Relaxed structures from a DFT study of Sn on Si's site at the Lomer edge dislocation in Si (Fd-3m)

They can include metastable forms and reference structures, such as a clean host or a free molecule. Learned potentials proposed many of the starting structures, and made any amorphous part.

The defect in the dipole's cell (Si559Sn, charge -2), relaxed in r2SCAN:
560
Lattice="19.118 -19.3038 -1.9265 19.1181 19.3038 1.9234 0 0 15.3992" pbc="T T T"
Si 19.201 -17.25 -0.001
Si 21.217 -15.867 -0.002
Si 17.395 -15.837 0.001
Si 15.894 -11.68 -0.001
Si 19.63 -11.738 -0.002
Si 23.465 -11.743 0.002
Si 12.127 -11.553 -0.001
Si 25.442 -10.383 0.006
Si 10.193 -10.29 -0.001
Si 14.051 -10.291 -0.001
Si 17.783 -10.319 -0.001
Si 21.553 -10.347 -0.003
Si 8.276 -6.469 -0.001
Si 12.121 -6.468 -0.001
Si 15.833 -6.305 -0.001
Si 19.539 -6.195 -0.004
Si 23.397 -6.17 -0.005
Si 27.347 -6.035 -0.006
Si 31.272 -6.032 -0.005
Si 10.198 -5.237 0
Si 6.493 -5.019 -0.001
Si 13.904 -5.018 -0.001
Si 17.589 -4.813 -0.003
Si 21.401 -4.802 -0.005
Si 25.288 -4.74 -0.003
Si 33.336 -4.741 0
Si 29.31 -4.556 0.024
Si 9.012 -1.24 -0.001
Si 11.395 -1.239 0
Si 5.416 -0.763 0
Si 14.99 -0.763 -0.002
Si 1.544 -0.708 0
Si 18.848 -0.712 -0.003
Si 22.711 -0.677 -0.004
Si 35.907 -0.667 -0.002
Si 26.63 -0.525 0.012
Si 31.984 -0.52 0.014
Si 18.849 -18.594 1.923
Si 17.584 -14.48 1.924
Si 21.394 -14.499 1.925
Si 19.534 -13.104 1.923
Si 23.395 -13.141 1.926
Si 15.826 -12.992 1.924
Si 10.196 -9.008 1.924
Si 14.054 -9.006 1.924
Si 17.787 -8.982 1.923
Si 21.556 -8.955 1.921
Si 25.449 -8.934 1.921
Si 29.311 -8.924 1.921
Si 8.263 -7.745 1.924
Si 12.129 -7.744 1.924
Si 15.898 -7.619 1.924
Si 19.634 -7.562 1.921
Si 23.474 -7.57 1.921
Si 27.378 -7.481 1.92
Si 10.2 -3.99 1.925
Si 6.589 -3.717 1.924
Si 13.815 -3.715 1.925
Si 17.399 -3.457 1.921
Si 21.217 -3.434 1.919
Si 25.158 -3.341 1.92
Si 33.462 -3.341 1.924
Si 29.307 -3.108 1.94
Si 8.512 -2.474 1.923
Si 11.889 -2.475 1.925
Si 4.99 -2.096 1.925
Si 15.417 -2.097 1.923
Si 19.211 -2.053 1.923
Si 23.063 -2.025 1.921
Si 35.569 -2.021 1.922
Si 27.052 -1.891 1.924
Si 31.569 -1.89 1.924
Si 7.945 1.897 1.925
Si 12.451 1.897 1.925
Si 3.942 2.023 1.925
Si 16.442 2.028 1.925
Si 20.293 2.056 1.923
Si 24.081 2.109 1.927
Si 34.528 2.109 1.927
Si 27.619 2.482 1.922
Si 30.997 2.483 1.924
Si 10.201 3.111 1.925
Si 6.048 3.343 1.925
Si 14.346 3.345 1.927
Si 18.288 3.436 1.926
Si 22.101 3.466 1.925
Si 25.692 3.72 1.921
Si 32.922 3.723 1.924
Si 29.308 3.997 1.924
Si 8.257 7.481 1.925
Si 12.129 7.481 1.927
Si 16.039 7.562 1.93
Si 19.875 7.565 1.924
Si 23.612 7.623 1.922
Si 27.379 7.75 1.922
Si 10.196 8.926 1.926
Si 14.066 8.92 1.935
Si 17.954 8.956 1.926
Si 21.723 8.985 1.922
Si 25.455 9.012 1.922
Si 23.683 12.997 1.922
Si 16.111 13.136 1.925
Si 19.978 13.11 1.923
Si 18.113 14.498 1.923
Si 21.929 14.49 1.923
Si 19.199 -17.251 3.849
Si 21.214 -15.87 3.848
Si 17.394 -15.838 3.846
Si 15.895 -11.679 3.849
Si 19.631 -11.738 3.848
Si 23.472 -11.733 3.847
Si 12.127 -11.553 3.849
Si 25.453 -10.367 3.847
Si 10.193 -10.289 3.849
Si 14.051 -10.291 3.849
Si 17.785 -10.318 3.848
Si 21.556 -10.345 3.846
Si 8.275 -6.47 3.849
Si 12.12 -6.468 3.849
Si 15.834 -6.305 3.849
Si 19.539 -6.195 3.846
Si 23.399 -6.169 3.845
Si 27.348 -6.038 3.846
Si 31.271 -6.037 3.848
Si 10.197 -5.237 3.85
Si 6.493 -5.019 3.849
Si 13.904 -5.019 3.849
Si 17.589 -4.812 3.847
Si 21.402 -4.803 3.845
Si 25.29 -4.74 3.845
Si 33.334 -4.741 3.848
Si 29.311 -4.572 3.847
Si 9.011 -1.241 3.849
Si 11.394 -1.239 3.85
Si 5.415 -0.763 3.85
Si 14.99 -0.764 3.848
Si 1.542 -0.708 3.849
Si 18.85 -0.713 3.847
Si 22.713 -0.677 3.845
Si 35.905 -0.667 3.847
Si 26.649 -0.544 3.846
Si 31.963 -0.539 3.846
Si 7.551 0.546 3.849
Si 12.854 0.55 3.85
Si 3.606 0.669 3.849
Si 16.791 0.679 3.849
Si 20.655 0.715 3.847
Si 24.511 0.771 3.847
Si 34.1 0.769 3.846
Si 28.114 1.242 3.844
Si 30.498 1.245 3.846
Si 6.173 4.741 3.85
Si 21.915 4.822 3.848
Si 25.604 5.024 3.846
Si 33.015 5.026 3.848
Si 29.31 5.245 3.847
Si 19.966 6.2 3.849
Si 23.674 6.309 3.846
Si 27.386 6.475 3.847
Si 31.232 6.477 3.847
Si 17.953 10.348 3.85
Si 21.724 10.322 3.847
Si 25.457 10.296 3.847
Si 14.054 10.369 3.849
Si 16.034 11.734 3.85
Si 19.877 11.742 3.848
Si 23.613 11.684 3.847
Si 12.13 11.823 3.847
Si 22.121 15.846 3.848
Si 18.293 15.868 3.849
Si 20.31 17.252 3.848
Si 10.196 4.574 3.851
Si 14.216 4.742 3.852
Si 18.107 4.804 3.851
Si 8.237 6.037 3.851
Si 12.158 6.038 3.852
Si 16.112 6.166 3.855
Si 18.85 -18.595 5.774
Si 17.581 -14.485 5.773
Si 21.394 -14.499 5.771
Si 19.532 -13.107 5.772
Si 23.395 -13.141 5.768
Si 15.825 -12.993 5.773
Si 10.196 -9.009 5.774
Si 14.053 -9.006 5.774
Si 17.787 -8.982 5.774
Si 21.556 -8.955 5.771
Si 25.45 -8.933 5.772
Si 29.31 -8.924 5.773
Si 8.263 -7.745 5.774
Si 12.128 -7.744 5.774
Si 15.898 -7.619 5.774
Si 19.634 -7.562 5.771
Si 23.475 -7.57 5.77
Si 27.379 -7.481 5.774
Si 10.2 -3.991 5.775
Si 6.588 -3.717 5.774
Si 13.814 -3.716 5.773
Si 17.399 -3.457 5.771
Si 21.217 -3.434 5.769
Si 25.158 -3.341 5.768
Si 33.461 -3.341 5.772
Si 29.306 -3.108 5.753
Si 8.512 -2.474 5.774
Si 11.889 -2.476 5.774
Si 4.989 -2.096 5.774
Si 15.417 -2.097 5.773
Si 19.211 -2.054 5.773
Si 23.062 -2.025 5.77
Si 35.569 -2.021 5.771
Si 27.051 -1.891 5.769
Si 31.567 -1.89 5.769
Si 7.944 1.896 5.774
Si 12.452 1.897 5.775
Si 3.941 2.023 5.774
Si 16.442 2.027 5.774
Si 20.294 2.055 5.772
Si 24.081 2.109 5.767
Si 34.527 2.108 5.766
Si 27.619 2.482 5.768
Si 30.995 2.482 5.77
Si 10.201 3.11 5.775
Si 6.048 3.342 5.773
Si 14.347 3.345 5.776
Si 18.289 3.434 5.775
Si 22.101 3.465 5.772
Si 25.692 3.72 5.77
Si 32.921 3.722 5.771
Si 29.307 3.998 5.77
Si 8.259 7.485 5.774
Si 12.128 7.485 5.775
Si 16.033 7.571 5.776
Si 19.874 7.566 5.774
Si 23.61 7.624 5.771
Si 27.379 7.75 5.772
Si 10.196 8.93 5.774
Si 14.056 8.935 5.775
Si 17.951 8.958 5.775
Si 21.721 8.986 5.772
Si 25.454 9.012 5.772
Si 23.683 12.997 5.772
Si 16.109 13.136 5.774
Si 19.976 13.11 5.773
Si 18.111 14.497 5.773
Si 21.929 14.489 5.773
Si 19.199 -17.25 7.698
Si 21.216 -15.867 7.697
Si 17.391 -15.841 7.698
Si 15.894 -11.68 7.699
Si 19.629 -11.739 7.697
Si 23.465 -11.742 7.691
Si 12.126 -11.555 7.698
Si 25.442 -10.383 7.687
Si 10.193 -10.291 7.698
Si 14.05 -10.292 7.698
Si 17.783 -10.319 7.698
Si 21.553 -10.347 7.695
Si 8.276 -6.469 7.699
Si 12.121 -6.468 7.699
Si 15.833 -6.305 7.699
Si 19.539 -6.195 7.695
Si 23.397 -6.17 7.694
Si 27.348 -6.035 7.698
Si 31.273 -6.033 7.7
Si 10.198 -5.236 7.7
Si 6.493 -5.019 7.699
Si 13.904 -5.018 7.699
Si 17.589 -4.813 7.697
Si 21.402 -4.802 7.695
Si 25.289 -4.74 7.692
Si 33.337 -4.741 7.696
Si 29.311 -4.557 7.67
Si 9.012 -1.24 7.698
Si 11.395 -1.239 7.699
Si 5.415 -0.763 7.699
Si 14.99 -0.763 7.697
Si 1.544 -0.708 7.699
Si 18.849 -0.712 7.697
Si 22.711 -0.677 7.694
Si 35.906 -0.668 7.696
Si 26.63 -0.525 7.679
Si 31.983 -0.52 7.68
Si 7.551 0.546 7.699
Si 12.854 0.551 7.7
Si 3.607 0.67 7.699
Si 16.791 0.68 7.699
Si 20.654 0.715 7.698
Si 24.502 0.779 7.689
Si 34.109 0.779 7.688
Si 28.113 1.245 7.692
Si 30.499 1.248 7.694
Si 10.196 4.574 7.699
Si 6.173 4.741 7.698
Si 14.216 4.742 7.7
Si 18.107 4.803 7.698
Si 21.917 4.818 7.698
Si 25.604 5.023 7.695
Si 33.015 5.024 7.696
Si 29.31 5.242 7.695
Si 8.236 6.037 7.697
Si 12.158 6.039 7.699
Si 16.112 6.166 7.697
Si 19.968 6.199 7.698
Si 23.674 6.309 7.696
Si 27.387 6.473 7.696
Si 31.232 6.475 7.696
Si 17.954 10.348 7.699
Si 21.724 10.322 7.697
Si 25.457 10.296 7.697
Si 14.055 10.369 7.7
Si 16.036 11.734 7.699
Si 19.878 11.742 7.698
Si 23.613 11.684 7.697
Si 12.131 11.822 7.701
Si 22.12 15.846 7.698
Si 18.292 15.868 7.698
Si 20.31 17.252 7.698
Si 29.307 -2.981 9.488
Si 18.848 -18.594 9.623
Si 17.581 -14.484 9.623
Si 21.395 -14.497 9.622
Si 19.532 -13.106 9.622
Si 23.396 -13.138 9.621
Si 15.825 -12.994 9.624
Si 10.196 -9.009 9.623
Si 14.052 -9.007 9.623
Si 17.785 -8.983 9.622
Si 21.552 -8.956 9.62
Si 25.433 -8.956 9.607
Si 29.309 -8.932 9.624
Si 8.263 -7.745 9.623
Si 12.128 -7.745 9.623
Si 15.896 -7.62 9.623
Si 19.63 -7.562 9.621
Si 23.469 -7.572 9.619
Si 27.352 -7.516 9.603
Si 10.2 -3.99 9.625
Si 6.589 -3.717 9.623
Si 13.815 -3.715 9.624
Si 17.399 -3.456 9.621
Si 21.216 -3.432 9.618
Si 25.163 -3.342 9.615
Si 33.457 -3.343 9.62
Si 8.512 -2.474 9.623
Si 11.889 -2.475 9.624
Si 4.99 -2.095 9.624
Si 15.417 -2.096 9.622
Si 19.211 -2.053 9.622
Si 23.065 -2.025 9.619
Si 35.566 -2.022 9.621
Si 27.041 -1.862 9.596
Si 31.579 -1.86 9.595
Si 7.944 1.897 9.624
Si 12.451 1.897 9.624
Si 3.941 2.023 9.624
Si 16.442 2.028 9.624
Si 20.294 2.056 9.622
Si 24.085 2.105 9.621
Si 34.523 2.104 9.622
Si 27.619 2.481 9.617
Si 30.997 2.482 9.62
Si 10.201 3.111 9.624
Si 6.048 3.343 9.623
Si 14.346 3.345 9.625
Si 18.289 3.436 9.625
Si 22.104 3.462 9.623
Si 25.692 3.72 9.619
Si 32.921 3.723 9.622
Si 29.307 3.996 9.62
Si 8.257 7.481 9.622
Si 12.13 7.481 9.623
Si 16.039 7.562 9.62
Si 19.876 7.565 9.623
Si 23.612 7.623 9.621
Si 27.379 7.748 9.621
Si 10.196 8.925 9.623
Si 14.066 8.92 9.616
Si 17.954 8.956 9.623
Si 21.723 8.985 9.621
Si 25.455 9.011 9.621
Si 23.683 12.997 9.622
Si 16.111 13.136 9.624
Si 19.978 13.11 9.623
Si 18.113 14.498 9.623
Si 21.929 14.49 9.622
Si 19.199 -17.25 11.548
Si 21.215 -15.868 11.547
Si 17.391 -15.842 11.547
Si 15.894 -11.68 11.548
Si 19.63 -11.739 11.547
Si 23.469 -11.737 11.546
Si 12.126 -11.555 11.548
Si 25.448 -10.375 11.547
Si 10.193 -10.29 11.548
Si 14.05 -10.292 11.548
Si 17.783 -10.319 11.548
Si 21.554 -10.346 11.545
Si 8.277 -6.47 11.548
Si 12.118 -6.469 11.549
Si 15.828 -6.306 11.548
Si 19.524 -6.196 11.545
Si 23.366 -6.171 11.544
Si 27.215 -6.139 11.546
Si 31.405 -6.139 11.548
Si 10.197 -5.237 11.549
Si 6.497 -5.019 11.548
Si 13.9 -5.019 11.548
Si 17.579 -4.812 11.546
Si 21.381 -4.802 11.545
Si 25.248 -4.746 11.544
Si 33.377 -4.748 11.548
Sn 29.311 -4.563 11.548
Si 9.011 -1.24 11.548
Si 11.394 -1.238 11.549
Si 5.414 -0.762 11.549
Si 14.99 -0.763 11.547
Si 1.542 -0.708 11.549
Si 18.851 -0.712 11.547
Si 22.716 -0.677 11.544
Si 35.902 -0.668 11.546
Si 26.654 -0.538 11.545
Si 31.957 -0.535 11.545
Si 7.55 0.547 11.549
Si 12.854 0.551 11.549
Si 3.606 0.67 11.549
Si 16.792 0.68 11.549
Si 20.656 0.715 11.547
Si 24.514 0.772 11.547
Si 34.097 0.768 11.546
Si 28.114 1.249 11.544
Si 30.497 1.251 11.546
Si 10.196 4.574 11.549
Si 6.173 4.741 11.548
Si 14.217 4.742 11.55
Si 18.107 4.805 11.549
Si 21.917 4.818 11.548
Si 25.604 5.022 11.545
Si 33.015 5.024 11.548
Si 29.31 5.24 11.546
Si 8.236 6.036 11.549
Si 12.159 6.038 11.55
Si 16.111 6.168 11.55
Si 19.968 6.199 11.548
Si 23.674 6.308 11.545
Si 27.387 6.472 11.546
Si 31.231 6.474 11.546
Si 14.069 10.347 11.536
Si 17.957 10.346 11.548
Si 21.726 10.321 11.546
Si 25.458 10.295 11.546
Si 16.039 11.731 11.547
Si 19.881 11.741 11.547
Si 23.614 11.683 11.546
Si 12.153 11.789 11.531
Si 22.121 15.847 11.547
Si 18.294 15.869 11.548
Si 20.31 17.253 11.547
Si 18.851 -18.594 13.473
Si 17.581 -14.485 13.472
Si 21.395 -14.497 13.472
Si 19.532 -13.107 13.472
Si 23.396 -13.139 13.472
Si 15.826 -12.993 13.473
Si 10.196 -9.009 13.473
Si 14.052 -9.007 13.473
Si 17.784 -8.983 13.473
Si 21.551 -8.956 13.471
Si 25.433 -8.956 13.485
Si 29.311 -8.931 13.471
Si 8.263 -7.745 13.474
Si 12.128 -7.744 13.474
Si 15.896 -7.619 13.473
Si 19.63 -7.563 13.471
Si 23.469 -7.572 13.471
Si 27.353 -7.516 13.49
Si 10.2 -3.99 13.474
Si 6.588 -3.717 13.473
Si 13.814 -3.716 13.473
Si 17.398 -3.457 13.471
Si 21.216 -3.432 13.469
Si 25.162 -3.342 13.472
Si 33.457 -3.342 13.476
Si 8.512 -2.474 13.473
Si 11.889 -2.475 13.474
Si 4.989 -2.095 13.474
Si 15.416 -2.096 13.473
Si 19.21 -2.053 13.472
Si 23.064 -2.025 13.471
Si 35.567 -2.021 13.471
Si 27.039 -1.861 13.495
Si 31.579 -1.859 13.498
Si 7.944 1.897 13.474
Si 12.452 1.898 13.474
Si 3.941 2.023 13.474
Si 16.442 2.028 13.473
Si 20.294 2.056 13.471
Si 24.085 2.104 13.472
Si 34.522 2.103 13.471
Si 27.618 2.481 13.471
Si 30.995 2.481 13.473
Si 10.201 3.112 13.475
Si 6.047 3.343 13.473
Si 14.347 3.346 13.476
Si 18.289 3.436 13.474
Si 22.104 3.463 13.473
Si 25.692 3.72 13.471
Si 32.92 3.722 13.473
Si 29.307 3.996 13.473
Si 8.257 7.481 13.474
Si 12.129 7.48 13.475
Si 16.036 7.566 13.475
Si 19.875 7.565 13.473
Si 23.611 7.622 13.471
Si 27.379 7.748 13.471
Si 10.196 8.922 13.475
Si 14.06 8.927 13.475
Si 17.953 8.956 13.474
Si 21.722 8.985 13.471
Si 25.455 9.01 13.471
Si 23.689 12.997 13.471
Si 16.142 13.134 13.474
Si 19.991 13.108 13.472
Si 18.132 14.497 13.473
Si 21.938 14.49 13.472
Si 29.307 -2.98 13.606
Si 7.551 0.547 15.399
Si 12.854 0.551 15.4
Si 3.607 0.67 15.399
Si 16.791 0.681 15.399
Si 20.653 0.716 15.397
Si 24.502 0.779 15.404
Si 34.11 0.779 15.404
Si 28.113 1.246 15.397
Si 30.5 1.248 15.399
Si 10.196 4.574 15.4
Si 6.172 4.741 15.399
Si 14.216 4.742 15.401
Si 18.106 4.804 15.399
Si 21.916 4.818 15.397
Si 25.604 5.023 15.396
Si 33.015 5.024 15.398
Si 29.31 5.242 15.397
Si 8.235 6.036 15.399
Si 12.159 6.038 15.401
Si 16.11 6.167 15.401
Si 19.967 6.199 15.398
Si 23.674 6.309 15.396
Si 27.387 6.473 15.397
Si 31.232 6.475 15.397
Si 14.071 10.346 15.414
Si 17.958 10.347 15.4
Si 21.726 10.321 15.396
Si 25.458 10.296 15.396
Si 16.041 11.732 15.401
Si 19.882 11.741 15.398
Si 23.615 11.684 15.396
Si 12.156 11.787 15.419
Si 22.121 15.847 15.398
Si 18.293 15.869 15.398
Si 20.31 17.253 15.398
